Relaxed surfaces of NaS2Nb9W4 (P4/mmm)

Miller indices refer to the conventional cell with roughly a = 3.3 Å, c = 25.5 Å. A slab's termination, or an adsorbate's site, needn't be the most stable one. Unless it was free, the lattice is the bulk crystal's, which may come from another functional.

A (001) slab (2 Na, 18 Nb, 4 S and 8 W atoms), relaxed in r2SCAN:
32
Lattice="4.6343 0 0 0 4.6343 0 0 0 40.419" pbc="T T F"
Na 0 0 7.445
S 2.317 0 9.428
S 0 2.317 9.428
Nb 2.317 2.317 10.508
Nb 0 0 10.562
Nb 2.317 0 12.213
Nb 0 2.317 12.213
Nb 0 0 13.828
Nb 2.317 2.317 13.828
W 2.317 0 15.416
W 0 2.317 15.416
Nb 0 0 17.029
Nb 2.317 2.317 17.03
W 2.317 0 18.611
W 0 2.317 18.611
Nb 0 0 20.209
Nb 2.317 2.317 20.21
W 2.317 0 21.808
W 0 2.317 21.808
Nb 0 0 23.389
Nb 2.317 2.317 23.39
W 2.317 0 25.003
W 0 2.317 25.003
Nb 0 0 26.591
Nb 2.317 2.317 26.591
Nb 2.317 0 28.206
Nb 0 2.317 28.206
Nb 0 0 29.911
Nb 2.317 2.317 29.857
S 2.317 0 30.991
S 0 2.317 30.991
Na 2.317 2.317 32.974

A (110) slab (5 Na, 45 Nb, 10 S and 20 W atoms), relaxed in r2SCAN:
80
Lattice="4.6343 0 0 0 25.599 0 0 0 24.0885" pbc="T T F"
Na 2.317 0 6.371
S 0 2.392 7.126
S 0 23.207 7.126
Nb 0 5.028 7.343
Nb 0 20.57 7.343
Nb 2.317 3.392 7.532
Nb 2.317 6.56 7.476
Nb 2.317 9.684 7.505
Nb 2.317 12.799 7.513
Nb 2.317 15.915 7.505
Nb 2.317 19.039 7.476
Nb 2.317 22.207 7.532
W 0 8.14 7.571
W 0 11.234 7.574
W 0 14.365 7.574
W 0 17.459 7.571
Na 0 0 9.014
S 2.317 2.001 9.669
Nb 0 3.106 9.662
Nb 2.317 4.819 9.713
Nb 0 6.429 9.749
Nb 0 19.17 9.749
Nb 2.317 20.78 9.713
Nb 0 22.493 9.662
S 2.317 23.598 9.669
W 2.317 8.004 9.758
Nb 0 9.621 9.788
W 2.317 11.208 9.762
Nb 0 12.799 9.785
W 2.317 14.391 9.762
Nb 0 15.978 9.788
W 2.317 17.595 9.758
Na 2.317 0 12.044
S 0 2.017 12.044
Nb 2.317 3.078 12.044
Nb 0 4.745 12.044
Nb 2.317 6.359 12.044
W 0 7.964 12.044
Nb 2.317 9.595 12.044
W 0 11.199 12.044
Nb 2.317 12.799 12.044
W 0 14.4 12.044
Nb 2.317 16.004 12.044
W 0 17.635 12.044
Nb 2.317 19.24 12.044
Nb 0 20.854 12.044
Nb 2.317 22.521 12.044
S 0 23.582 12.044
Nb 0 6.429 14.34
W 2.317 8.004 14.331
Nb 0 9.621 14.3
W 2.317 11.208 14.326
Nb 0 12.799 14.304
W 2.317 14.391 14.326
Nb 0 15.978 14.3
W 2.317 17.595 14.331
Nb 0 19.17 14.34
S 2.317 2.001 14.42
Nb 0 3.106 14.426
Nb 2.317 4.819 14.376
Nb 2.317 20.78 14.376
Nb 0 22.493 14.426
S 2.317 23.598 14.42
Na 0 0 15.074
W 0 8.14 16.517
W 0 11.234 16.514
W 0 14.365 16.514
W 0 17.459 16.517
Nb 2.317 3.392 16.557
Nb 2.317 6.56 16.612
Nb 2.317 9.684 16.584
Nb 2.317 12.799 16.576
Nb 2.317 15.915 16.584
Nb 2.317 19.039 16.612
Nb 2.317 22.207 16.557
Nb 0 5.028 16.745
Nb 0 20.57 16.745
S 0 2.392 16.962
S 0 23.207 16.962
Na 2.317 0 17.717

A (001) slab (1 Na, 9 Nb, 2 S and 4 W atoms), relaxed in r2SCAN with the first 10 atoms held:
16
Lattice="3.2769 0 0 0 3.2769 0 0 0 38.4119" pbc="T T F"
Nb 0 0 11.817
W 1.638 1.638 13.398
Nb 0 0 15.017
W 1.638 1.638 16.603
Nb 0 0 18.202
W 1.638 1.638 19.801
Nb 0 0 21.387
W 1.638 1.638 23.006
Nb 0 0 24.588
Nb 1.638 1.638 26.203
S 1.638 1.638 7.463
Nb 0 0 8.474
Nb 1.638 1.638 10.185
Nb 0 0 27.886
S 1.638 1.638 29.006
Na 0 0 31.165

A (112) slab (5 Na, 45 Nb, 10 S and 20 W atoms), relaxed in r2SCAN with the first 34 atoms held:
80
Lattice="4.6343 0 0 0 26.0151 0 0 0 27.7854" pbc="T T F"
Nb 0 11.769 11.613
Na 2.317 24.777 11.613
W 2.317 13.343 11.897
S 0 0.737 11.97
Nb 2.317 1.856 12.173
Nb 0 14.903 12.18
Nb 0 3.484 12.467
W 2.317 16.496 12.468
Nb 2.317 5.073 12.755
Nb 0 18.053 12.75
W 0 6.629 13.037
Nb 2.317 19.642 13.038
Nb 2.317 8.222 13.325
Nb 0 21.269 13.332
S 2.317 22.389 13.535
W 0 9.783 13.608
Nb 2.317 11.356 13.893
Na 0 24.364 13.893
W 0 12.93 14.178
S 2.317 0.324 14.25
Nb 0 1.444 14.453
Nb 2.317 14.49 14.46
Nb 2.317 3.071 14.748
W 0 16.084 14.748
Nb 0 4.66 15.035
Nb 2.317 17.64 15.03
W 2.317 6.217 15.317
Nb 0 19.229 15.318
Nb 0 7.81 15.605
Nb 2.317 20.856 15.612
S 0 21.976 15.815
W 2.317 9.37 15.888
Nb 0 10.944 16.173
Na 2.317 23.951 16.173
S 0 2.202 7.207
Nb 2.317 2.997 7.785
Nb 0 4.662 7.901
Nb 2.317 6.108 8.285
Na 0 25.622 8.305
W 0 7.635 8.657
Nb 2.317 9.15 8.857
W 0 10.654 9.178
Nb 2.317 12.205 9.401
S 2.317 1.193 9.631
W 0 13.729 9.727
Nb 0 2.304 9.869
Nb 2.317 15.269 9.945
Nb 2.317 3.99 10.178
W 0 16.772 10.285
Nb 0 5.558 10.516
Nb 2.317 18.342 10.495
Nb 0 19.855 10.646
W 2.317 7.098 10.792
S 0 22.455 10.956
Nb 0 8.672 11.103
Nb 2.317 21.425 11.134
W 2.317 10.226 11.352
W 2.317 12.487 16.433
Nb 2.317 1.288 16.652
Nb 0 14.041 16.682
S 0 0.258 16.829
W 2.317 15.615 16.994
Nb 0 2.858 17.139
Nb 2.317 4.371 17.291
Nb 0 17.155 17.269
W 0 5.941 17.5
Nb 2.317 18.723 17.607
Nb 2.317 7.444 17.84
Nb 0 20.409 17.916
W 0 8.984 18.059
S 2.317 21.52 18.155
Nb 2.317 10.508 18.384
W 0 12.059 18.607
Nb 2.317 13.563 18.928
W 0 15.078 19.129
Nb 2.317 16.605 19.501
Na 0 23.106 19.48
Nb 0 18.051 19.885
Nb 2.317 19.716 20.001
S 0 20.511 20.579

A (111) slab (5 Na, 45 Nb, 10 S and 20 W atoms), relaxed in r2SCAN with the first 30 atoms held:
80
Lattice="4.6343 0 0 2.3171 25.7036 0 0 0 26.1776" pbc="T T F"
W 4.634 14.131 11.016
Nb 2.317 15.71 11.159
W 4.634 17.323 11.305
Nb 2.317 18.898 11.447
Nb 4.634 20.506 11.593
Nb 2.317 22.154 11.742
S 4.634 23.287 11.844
Na 2.317 25.286 12.025
S 2.317 1.581 12.206
Nb 4.634 2.715 12.309
Nb 2.317 4.362 12.458
Nb 4.634 5.97 12.604
W 2.317 7.545 12.746
Nb 4.634 9.158 12.892
W 2.317 10.737 13.035
Nb 4.634 12.33 13.179
W 2.317 13.922 13.323
Nb 4.634 15.502 13.466
W 2.317 17.114 13.612
Nb 4.634 18.689 13.755
Nb 2.317 20.298 13.9
Nb 4.634 21.945 14.05
S 2.317 23.078 14.152
Na 4.634 25.077 14.333
S 4.634 1.372 14.514
Nb 2.317 2.506 14.617
Nb 4.634 4.153 14.766
Nb 2.317 5.761 14.911
W 4.634 7.336 15.054
Nb 2.317 8.949 15.2
Na 4.634 0.462 7.109
S 2.317 2.505 7.337
Nb 2.317 5.096 7.805
Nb 4.634 3.481 7.855
Nb 4.634 6.586 8.069
W 2.317 8.147 8.298
Nb 4.634 9.678 8.37
W 2.317 11.208 8.574
Nb 4.634 12.77 8.647
W 2.317 14.32 8.832
Nb 4.634 15.876 8.901
W 2.317 17.405 9.106
Nb 4.634 18.986 9.176
Nb 2.317 20.508 9.191
S 2.317 23.142 9.27
Nb 4.634 22.105 9.535
Na 4.634 25.334 9.691
S 4.634 1.799 9.814
Nb 2.317 2.928 9.919
Nb 4.634 4.654 10.153
Nb 2.317 6.244 10.327
W 4.634 7.806 10.472
Nb 2.317 9.404 10.645
W 4.634 10.98 10.758
Nb 2.317 12.555 10.918
W 4.634 10.52 15.326
Nb 2.317 12.101 15.436
W 4.634 13.676 15.597
Nb 2.317 15.249 15.713
W 4.634 16.847 15.89
Nb 2.317 18.409 16.03
Nb 4.634 20.007 16.229
Nb 2.317 21.73 16.396
S 4.634 22.796 16.516
Nb 4.634 2.531 16.806
S 2.317 1.562 17.101
Nb 2.317 4.157 17.166
Nb 4.634 5.677 17.181
W 2.317 7.256 17.252
Nb 4.634 8.782 17.454
W 2.317 10.343 17.523
Nb 4.634 11.883 17.705
W 2.317 13.437 17.783
Na 2.317 24.817 17.842
Nb 4.634 14.97 17.988
W 2.317 16.498 18.058
Nb 4.634 18.058 18.296
Nb 4.634 21.204 18.529
Nb 2.317 19.54 18.555
S 2.317 22.062 19.021

A (113) slab (5 Na, 45 Nb, 10 S and 20 W atoms), relaxed in r2SCAN with the first 43 atoms held:
80
Lattice="4.6343 0 0 2.3171 26.526 0 0 0 29.4211" pbc="T T F"
S 4.634 0.115 11.882
Nb 2.317 17.907 11.912
W 2.317 9.595 12.055
Nb 2.317 1.213 12.181
Nb 4.634 19.466 12.335
Nb 4.634 11.138 12.474
Nb 4.634 2.81 12.614
Nb 2.317 21.062 12.768
W 2.317 12.681 12.893
Nb 2.317 4.368 13.037
S 4.634 22.16 13.066
Nb 4.634 14.211 13.309
W 4.634 5.894 13.452
Na 2.317 24.097 13.592
W 2.317 15.774 13.733
Nb 2.317 7.457 13.876
Nb 4.634 17.3 14.148
S 4.634 26.034 14.118
W 4.634 8.987 14.292
Nb 4.634 0.606 14.417
Nb 2.317 18.859 14.571
Nb 2.317 10.53 14.711
Nb 2.317 2.202 14.85
Nb 4.634 20.455 15.004
W 4.634 12.074 15.13
Nb 4.634 3.761 15.273
S 2.317 21.553 15.303
Nb 2.317 13.604 15.545
W 2.317 5.287 15.688
Na 4.634 23.49 15.829
W 4.634 15.167 15.969
Nb 4.634 6.85 16.112
Nb 2.317 16.693 16.384
S 2.317 25.427 16.355
W 2.317 8.38 16.528
Nb 2.317 -0.001 16.653
Nb 4.634 18.251 16.807
Nb 4.634 9.923 16.947
Nb 4.634 1.595 17.086
Nb 2.317 19.847 17.241
W 2.317 11.466 17.366
Nb 2.317 3.154 17.509
S 4.634 20.946 17.539
S 4.634 2.069 7.259
Nb 2.317 2.752 7.881
Nb 4.634 4.422 8.153
Nb 2.317 5.811 8.667
W 4.634 7.293 9.17
Nb 2.317 8.79 9.494
S 2.317 0.863 9.602
Na 2.317 25.068 9.581
Nb 4.634 1.873 9.908
W 4.634 10.264 9.956
Na 4.634 21.8 10.122
Nb 2.317 11.796 10.319
Nb 2.317 3.521 10.365
Nb 4.634 5.053 10.847
W 4.634 13.295 10.78
Nb 2.317 14.827 11.134
W 2.317 6.561 11.25
W 4.634 16.324 11.603
Nb 4.634 8.094 11.696
Nb 4.634 12.969 17.726
W 4.634 4.746 17.813
W 2.317 14.502 18.17
Nb 2.317 6.243 18.285
Na 2.317 23.01 18.387
W 4.634 7.777 18.643
Nb 4.634 16.012 18.574
Nb 2.317 9.272 19.106
Nb 2.317 17.549 19.063
W 4.634 10.801 19.465
Nb 4.634 19.222 19.524
S 2.317 20.19 19.801
Nb 2.317 12.276 19.93
W 4.634 13.774 20.249
Nb 2.317 15.253 20.753
Nb 4.634 16.643 21.264
Nb 2.317 18.322 21.545
S 4.634 18.978 22.174

A (102) slab (4 Na, 36 Nb, 8 S and 16 W atoms), relaxed in r2SCAN with the first 24 atoms held:
64
Lattice="3.2769 0 0 0 26.4246 0 0 0 27.1351" pbc="T T F"
Nb 0 4.588 11.395
Nb 0 17.773 11.388
W 1.638 12.729 11.788
S 1.638 26.337 11.89
Nb 0 7.689 12.189
Nb 0 20.94 12.199
Nb 1.638 2.617 12.582
W 1.638 15.834 12.583
Nb 0 10.774 12.979
Na 0 23.986 12.979
W 1.638 5.714 13.375
Nb 1.638 18.931 13.376
Nb 0 0.609 13.759
Nb 0 13.859 13.769
S 1.638 21.636 14.068
W 1.638 8.819 14.17
Nb 0 3.775 14.57
Nb 0 16.96 14.563
W 1.638 11.917 14.963
S 1.638 25.524 15.064
Nb 0 6.876 15.364
Nb 0 20.127 15.374
Nb 1.638 1.804 15.757
W 1.638 15.022 15.758
S 1.638 22.849 7.52
Nb 0 2.815 7.578
Nb 0 15.231 7.605
Na 0 25.05 7.993
W 1.638 10.439 8.132
Nb 0 5.498 8.268
Nb 0 18.448 8.398
S 1.638 1.004 8.508
W 1.638 13.502 8.652
Nb 0 8.537 9.014
Nb 0 21.741 8.991
W 1.638 16.564 9.394
Nb 1.638 3.511 9.482
Nb 0 11.569 9.859
W 1.638 6.543 10.162
Nb 1.638 19.705 10.151
Nb 0 1.314 10.526
Nb 0 14.663 10.645
S 1.638 22.396 10.825
W 1.638 9.617 11.024
Nb 0 9.961 16.099
Na 0 23.196 16.192
W 1.638 4.921 16.536
Nb 1.638 18.105 16.623
Nb 0 13.03 16.928
Nb 0 26.158 17.192
W 1.638 8.053 17.347
S 1.638 20.749 17.372
Nb 0 2.998 17.701
Nb 0 16.123 17.738
W 1.638 11.074 18.08
Nb 0 6.077 18.526
S 1.638 24.787 18.505
W 1.638 14.214 18.634
Nb 0 19.145 18.629
Nb 1.638 1.04 18.827
Nb 0 9.293 19.102
Na 0 22.632 19.329
W 1.638 4.201 19.408
Nb 1.638 17.248 19.683

A (210) slab (7 Na, 63 Nb, 14 S and 28 W atoms), relaxed in r2SCAN with the first 48 atoms held:
112
Lattice="7.3274 0 0 0 25.599 0 0 0 24.3457" pbc="T T F"
Na 1.465 0 10.341
Nb 1.465 3.145 10.341
Nb 1.465 6.414 10.341
Nb 1.465 9.615 10.341
Nb 1.465 12.799 10.341
Nb 1.465 15.984 10.341
Nb 1.465 19.185 10.341
Nb 1.465 22.454 10.341
S 3.664 2.007 11.074
Nb 3.664 4.799 11.074
W 3.664 7.996 11.074
W 3.664 11.201 11.074
W 3.664 14.398 11.074
W 3.664 17.603 11.074
Nb 3.664 20.8 11.074
S 3.664 23.592 11.074
Na 5.862 0 11.806
Nb 5.862 3.145 11.806
Nb 5.862 6.414 11.806
Nb 5.862 9.615 11.806
Nb 5.862 12.799 11.806
Nb 5.862 15.984 11.806
Nb 5.862 19.185 11.806
Nb 5.862 22.454 11.806
S 0.733 2.007 12.539
Nb 0.733 4.799 12.539
W 0.733 7.996 12.539
W 0.733 11.201 12.539
W 0.733 14.398 12.539
W 0.733 17.603 12.539
Nb 0.733 20.8 12.539
S 0.733 23.592 12.539
Na 2.931 0 13.272
Nb 2.931 3.145 13.272
Nb 2.931 6.414 13.272
Nb 2.931 9.615 13.272
Nb 2.931 12.799 13.272
Nb 2.931 15.984 13.272
Nb 2.931 19.185 13.272
Nb 2.931 22.454 13.272
S 5.129 2.007 14.005
Nb 5.129 4.799 14.005
W 5.129 7.996 14.005
W 5.129 11.201 14.005
W 5.129 14.398 14.005
W 5.129 17.603 14.005
Nb 5.129 20.8 14.005
S 5.129 23.592 14.005
Na 1.111 0 6.78
Nb 7.316 3.573 7.581
Nb 0.1 6.525 7.559
Nb 0.115 9.652 7.609
Nb 0.122 12.799 7.613
Nb 0.115 15.947 7.609
Nb 0.1 19.074 7.559
Nb 7.316 22.026 7.581
S 2.227 2.307 7.969
Nb 2.185 4.977 8.048
Nb 2.185 20.622 8.048
S 2.227 23.292 7.969
Na 4.712 0 8.224
W 2.151 8.092 8.214
W 2.145 11.221 8.208
W 2.145 14.378 8.208
W 2.151 17.507 8.214
Nb 4.328 6.501 8.847
Nb 4.328 19.098 8.847
Nb 4.344 3.327 8.935
Nb 4.328 9.655 8.883
Nb 4.339 12.799 8.89
Nb 4.328 15.944 8.883
Nb 4.344 22.272 8.935
S 6.559 2.161 9.535
S 6.559 23.438 9.535
Nb 6.59 4.903 9.615
W 6.605 8.028 9.614
W 6.606 11.206 9.613
W 6.606 14.393 9.613
W 6.605 17.571 9.614
Nb 6.59 20.696 9.615
Nb 0.019 9.642 14.633
Nb 0.019 15.957 14.633
Nb 7.322 6.456 14.682
Nb 0.016 12.799 14.724
Nb 7.322 19.143 14.682
Nb 0.036 3.136 14.847
Nb 0.036 22.463 14.847
W 2.257 11.212 15.448
W 2.257 14.387 15.448
W 2.226 8.043 15.489
W 2.226 17.556 15.489
Nb 2.141 4.981 15.578
Nb 2.141 20.618 15.578
S 2.252 2.351 15.656
S 2.252 23.248 15.656
Nb 4.476 3.375 16.076
Nb 4.455 9.631 16.142
Nb 4.455 15.968 16.142
Nb 4.476 22.224 16.076
Na 5.19 0 16.223
Nb 4.468 6.522 16.212
Nb 4.421 12.799 16.161
Nb 4.468 19.077 16.212
W 6.898 8.133 16.62
W 6.515 11.111 16.628
W 6.515 14.488 16.628
W 6.898 17.465 16.62
Nb 6.514 5.023 16.854
Nb 6.514 20.576 16.854
Na 1.018 0 17.024
S 6.491 2.438 17.188
S 6.491 23.161 17.188

A (101) slab (4 Na, 36 Nb, 8 S and 16 W atoms), relaxed in r2SCAN with the first 24 atoms held:
64
Lattice="3.2769 0 0 0 25.8079 0 0 0 27.6253" pbc="T T F"
W 1.638 16.837 11.473
Nb 0 5.53 11.678
Nb 1.638 20.008 11.879
Nb 0 8.705 12.084
S 1.638 22.777 12.234
Nb 0 11.864 12.489
S 1.638 0.951 12.743
Nb 0 15.023 12.893
Nb 1.638 3.72 13.098
Nb 0 18.198 13.299
W 1.638 6.891 13.504
Nb 0 21.44 13.714
W 1.638 10.07 13.911
Na 0 24.56 14.114
W 1.638 13.242 14.317
Nb 0 1.871 14.513
W 1.638 16.421 14.724
Nb 0 5.114 14.928
Nb 1.638 19.591 15.13
Nb 0 8.288 15.335
S 1.638 22.361 15.484
Nb 0 11.448 15.739
S 1.638 0.535 15.994
Nb 0 14.607 16.143
W 1.638 11.119 7.648
W 1.638 13.654 7.939
Na 0 25.33 7.857
Nb 0 3.269 8.083
Nb 0 6.042 8.448
W 1.638 17.222 8.563
Nb 1.638 20.45 8.733
Nb 0 9.149 8.809
S 1.638 23.18 8.772
S 1.638 1.592 9.257
Nb 0 12.228 9.432
Nb 0 15.409 9.615
Nb 1.638 4.234 9.887
Nb 0 18.633 10.08
W 1.638 7.337 10.192
Nb 0 21.932 10.207
W 1.638 10.431 10.694
Na 0 24.924 10.935
W 1.638 13.685 11.117
Nb 0 2.242 11.212
Nb 1.638 3.252 16.323
Nb 0 17.748 16.504
W 1.638 6.461 16.736
Nb 0 21.099 17.016
W 1.638 9.658 17.197
W 1.638 12.84 17.576
Nb 0 1.319 17.951
W 1.638 15.999 17.955
Nb 0 4.68 18.099
Nb 1.638 19.05 18.318
Nb 0 7.808 18.593
Nb 0 11.054 18.768
S 1.638 21.606 19.01
Nb 0 14.38 19.245
Na 0 23.895 19.341
Nb 1.638 2.885 19.426
S 1.638 0.324 19.545
W 1.638 6.062 19.679
Nb 0 17.286 19.859
Nb 0 19.908 20.175

A (103) slab (4 Na, 36 Nb, 8 S and 16 W atoms), relaxed in r2SCAN with the first 24 atoms held:
64
Lattice="3.2769 0 0 0 27.4217 0 0 0 26.8596" pbc="T T F"
W 1.638 10.504 11.233
Nb 0 15.56 11.42
S 1.638 20.262 11.47
Nb 0 25.659 11.788
W 1.638 3.352 11.997
Nb 0 8.424 12.19
W 1.638 13.496 12.382
Nb 0 18.612 12.592
S 1.638 24.009 12.909
Nb 0 1.289 12.959
W 1.638 6.344 13.146
Nb 0 11.398 13.331
Nb 1.638 16.48 13.528
Na 0 21.548 13.719
Nb 1.638 26.615 13.91
Nb 0 4.276 14.107
W 1.638 9.33 14.292
Nb 0 14.385 14.479
S 1.638 19.087 14.529
Nb 0 24.484 14.847
W 1.638 2.178 15.056
Nb 0 7.25 15.249
W 1.638 12.322 15.441
Nb 0 17.437 15.651
Nb 1.638 18.672 7.541
Na 0 23.577 7.601
Nb 1.638 1.687 7.882
Nb 0 6.512 8.204
S 1.638 21.325 8.165
Nb 0 16.629 8.402
W 1.638 11.648 8.485
Nb 0 27.029 8.713
W 1.638 4.597 9.008
Nb 0 9.647 9.129
Nb 0 19.775 9.285
W 1.638 14.685 9.36
S 1.638 25.265 9.728
Nb 0 2.515 9.891
W 1.638 7.505 10.08
Nb 0 12.578 10.31
Nb 1.638 17.628 10.472
Na 0 22.655 10.607
Nb 1.638 0.4 10.785
Nb 0 5.453 11.102
Nb 0 0.119 16
S 1.638 22.932 16.082
W 1.638 5.197 16.197
Nb 0 10.249 16.335
Nb 1.638 15.218 16.593
Nb 1.638 25.538 17.045
Nb 0 3.118 17.105
W 1.638 8.179 17.336
Nb 0 13.113 17.603
S 1.638 17.673 17.722
Nb 0 23.399 17.969
W 1.638 1.052 18.101
Nb 0 6.032 18.303
W 1.638 11.069 18.43
Nb 0 15.908 18.54
Na 0 19.985 18.539
W 1.638 4.016 18.947
Nb 0 26.618 18.957
Nb 0 9.166 19.206
S 1.638 22.121 19.303

A (102) slab (4 Na, 36 Nb, 8 S and 16 W atoms), relaxed in r2SCAN with the first 22 atoms held:
64
Lattice="3.2769 0 0 0 26.4246 0 0 0 27.5252" pbc="T T F"
Nb 1.638 2.617 11.778
W 1.638 15.834 11.78
Nb 0 10.774 12.175
Na 0 23.986 12.175
W 1.638 5.714 12.571
Nb 1.638 18.931 12.572
Nb 0 0.609 12.955
Nb 0 13.859 12.965
S 1.638 21.636 13.265
W 1.638 8.819 13.366
Nb 0 3.775 13.766
Nb 0 16.96 13.759
W 1.638 11.917 14.159
S 1.638 25.524 14.26
Nb 0 6.876 14.56
Nb 0 20.127 14.57
Nb 1.638 1.804 14.953
W 1.638 15.022 14.954
Nb 0 9.961 15.35
Na 0 23.174 15.35
W 1.638 4.901 15.746
Nb 1.638 18.118 15.747
Nb 0 18.244 7.481
Na 0 25.046 7.533
S 1.638 0.961 7.77
W 1.638 13.523 8.131
Nb 0 21.263 8.176
Nb 0 8.358 8.441
W 1.638 16.539 8.602
Nb 1.638 3.408 8.763
Nb 0 11.599 9.003
Nb 1.638 19.537 9.339
W 1.638 6.557 9.484
Nb 0 1.394 9.587
Nb 0 14.635 9.85
S 1.638 22.229 9.839
W 1.638 9.586 10.179
Nb 0 4.581 10.581
Nb 0 17.715 10.599
W 1.638 12.686 11.008
S 1.638 26.396 11.094
Nb 0 7.681 11.445
Nb 0 20.928 11.382
Nb 0 13.055 16.08
Nb 0 26.232 16.143
S 1.638 20.764 16.431
W 1.638 8.05 16.517
Nb 0 3.02 16.926
Nb 0 16.155 16.944
W 1.638 11.15 17.346
Nb 0 6.1 17.675
S 1.638 24.931 17.686
Nb 0 19.341 17.938
W 1.638 14.178 18.041
Nb 1.638 1.199 18.186
Nb 0 9.136 18.523
Nb 1.638 17.327 18.762
W 1.638 4.197 18.923
Nb 0 12.377 19.084
Nb 0 25.897 19.349
W 1.638 7.213 19.395
S 1.638 19.774 19.755
Nb 0 2.491 20.044
Na 0 22.114 19.992
